Relaxed surfaces of RhMgIn2 (Fm-3m)

Miller indices refer to the conventional cell with roughly a = 6.6 Å. A slab's termination, or an adsorbate's site, needn't be the most stable one. Unless it was free, the lattice is the bulk crystal's, which may come from another functional.

A (311) slab (28 In, 14 Mg and 14 Rh atoms), relaxed in r2SCAN with the first 22 atoms held:
56
Lattice="8.1197 0 0 2.7066 8.9766 0 0 0 28.3324" pbc="T T F"
In 8.12 2.448 11.668
In 9.473 6.936 11.668
Rh 5.413 3.264 12.167
Rh 6.766 7.753 12.167
In 2.707 4.08 12.667
In 4.06 8.569 12.667
Mg 6.766 0.408 13.167
Mg 8.12 4.896 13.167
In 4.06 1.224 13.666
In 5.413 5.712 13.666
Rh 1.353 2.04 14.166
Rh 2.707 6.528 14.166
In 6.766 2.856 14.666
In 8.12 7.345 14.666
Mg 4.06 3.672 15.166
Mg 5.413 8.161 15.166
In 0 0 15.665
In 1.353 4.488 15.665
Rh 5.413 0.816 16.165
Rh 6.766 5.304 16.165
In 2.707 1.632 16.665
In 4.06 6.12 16.665
Mg 2.794 4.02 7.376
Mg 5.715 3.174 7.484
In 4.849 8.331 7.629
In 7.959 5.041 7.71
In 6.497 0.407 7.834
Rh 3.799 1.428 8.355
Rh 5.098 5.677 8.354
In 2.298 6.711 8.535
In 0.836 2.128 8.559
Mg 7.177 7.606 9.256
In 3.929 3.688 9.947
Rh 8.047 0.019 10.434
Rh 9.402 4.516 10.445
Mg 2.577 0.822 10.527
In 6.714 5.014 10.522
In 5.453 1.034 10.607
Mg 4.409 6.788 10.578
In 5.373 3.046 17.725
Mg 8.25 3.258 17.805
Mg 9.124 6.269 17.755
In 6.818 8.043 17.811
Rh 2.78 4.062 17.899
Rh 4.13 8.541 17.887
In 6.897 0.392 18.386
Mg 6.356 5.45 19.077
In 1.871 1.952 19.774
In 3.115 6.346 19.797
Rh 7.028 2.652 19.977
Rh 8.435 7.38 19.978
In 4.33 3.674 20.499
In 5.574 8.016 20.622
In 8.684 4.725 20.704
Mg 5.111 0.906 20.848
Mg 8.032 0.06 20.956

A (311) slab (14 In, 7 Mg and 7 Rh atoms), relaxed in r2SCAN with the first 10 atoms held:
28
Lattice="4.6879 0 0 -2.3439 7.774 0 0 0 27.8327" pbc="T T F"
In 0 5.654 11.668
Mg 0 2.827 12.167
In 0 0 12.667
Rh 2.344 4.947 13.167
In 2.344 2.12 13.666
Mg 0 7.067 14.166
In 0 4.24 14.666
Rh 0 1.413 15.166
In 2.344 6.361 15.665
Mg 2.344 3.534 16.165
Mg 2.344 1.18 7.419
In 2.344 4.155 7.541
Rh 2.344 7.283 7.64
In 0 6.065 7.671
In 0 1.304 9.539
Rh 0 4.098 9.551
Mg 2.344 6.118 9.905
In 2.344 3.227 10.522
Rh 2.344 0.653 11.457
In 2.344 0.592 16.728
Rh 0 5.562 16.945
In 0 2.825 17.662
In 2.344 5.181 18.708
Rh 2.344 2.143 18.93
Mg 0 7.074 19.296
Mg 0 1.156 19.967
In 0 4.321 20.605
In 2.344 2.589 21.584
